Relaxed structures: Pm-3m YMg(110) on P-4m2 Ga2AsP(100) [zincblende (110)]

1 cell of YMg(110) on 1 of Ga2AsP(100), with [001] along [010]; the film is strained by +3.4% and +2.9% in the plane and −1.2% along its normal. The learned potential PET-MAD placed the film on the substrate, for up to three pairs of terminations. DFT then relaxed up to 6 Å on each side of the interface, with the rest of the substrate held and the rest of the film rigid, and the same atoms of each slab alone.

The interface (6 As, 12 Ga, 5 Mg, 6 P and 5 Y atoms), relaxed in r2SCAN+rVV10:
34
Lattice="3.9122 0 0 0 5.5611 0 0 0 48" pbc="T T F"
As 0 0.17 6.821
Ga 1.956 4.547 7.556
Ga 0.007 1.435 8.943
P 1.962 2.784 9.09
As 0.004 0.038 10.983
Ga 1.96 4.15 11.04
Ga 0 1.439 12.968
P 1.956 2.781 12.968
As 0 0 14.924
Ga 1.956 4.122 14.924
Ga 0 1.439 16.88
P 1.956 2.781 16.88
As 0 0 18.836
Ga 1.956 4.122 18.836
Ga 0 1.439 20.792
P 1.956 2.781 20.792
As 0 0 22.748
Ga 1.956 4.122 22.748
Ga 3.91 1.44 24.708
P 1.954 2.775 24.691
Ga 1.953 4.108 26.643
As 3.909 0.004 26.68
P 1.952 2.861 28.659
Ga 3.908 1.215 28.813
Y 3.908 4.063 30.408
Mg 1.951 1.246 30.853
Mg 1.951 3.967 33.175
Y 3.907 1.193 33.401
Mg 1.951 1.204 35.951
Y 3.907 3.984 35.951
Mg 1.952 3.986 38.544
Y 3.903 1.203 38.625
Y 3.904 3.976 41.079
Mg 1.949 1.197 41.251

The strained slab of Pm-3m YMg(110) alone (5 Mg and 5 Y atoms), relaxed in r2SCAN+rVV10:
10
Lattice="3.9122 0 0 0 5.5611 0 0 0 24" pbc="T T F"
Mg 1.946 1.17 6.7
Y 3.902 3.949 6.875
Y 3.9 1.175 9.324
Mg 1.949 3.957 9.409
Mg 1.949 1.177 12
Y 3.905 3.957 12
Mg 1.95 3.96 14.593
Y 3.901 1.177 14.675
Y 3.902 3.949 17.129
Mg 1.947 1.171 17.3

The interface (6 As, 12 Ga, 5 Mg, 6 P and 5 Y atoms), relaxed in r2SCAN+rVV10:
34
Lattice="3.9122 0 0 0 5.5611 0 0 0 48" pbc="T T F"
P 1.956 2.947 6.818
Ga 3.911 1.808 7.359
Ga 1.962 4.116 8.886
As 0.005 5.553 8.93
Ga 0.002 1.444 10.9
P 1.958 2.796 10.887
As 0 0 12.848
Ga 1.956 4.122 12.848
Ga 0 1.439 14.804
P 1.956 2.781 14.804
As 0 0 16.76
Ga 1.956 4.122 16.76
Ga 0 1.439 18.716
P 1.956 2.781 18.716
As 0 0 20.672
Ga 1.956 4.122 20.672
Ga 0 1.439 22.628
P 1.956 2.781 22.628
Ga 1.955 4.127 24.581
As 3.911 5.56 24.584
Ga 3.909 1.439 26.535
P 1.953 2.792 26.538
As 3.907 0.065 28.569
Ga 1.951 3.87 28.665
Y 1.95 1.209 30.44
Mg 3.906 3.938 30.769
Mg 3.905 1.143 33.175
Y 1.949 3.935 33.352
Y 1.949 1.171 35.92
Mg 3.905 3.951 35.92
Mg 3.906 1.173 38.513
Y 1.945 3.951 38.595
Y 1.946 1.163 41.049
Mg 3.903 3.945 41.22
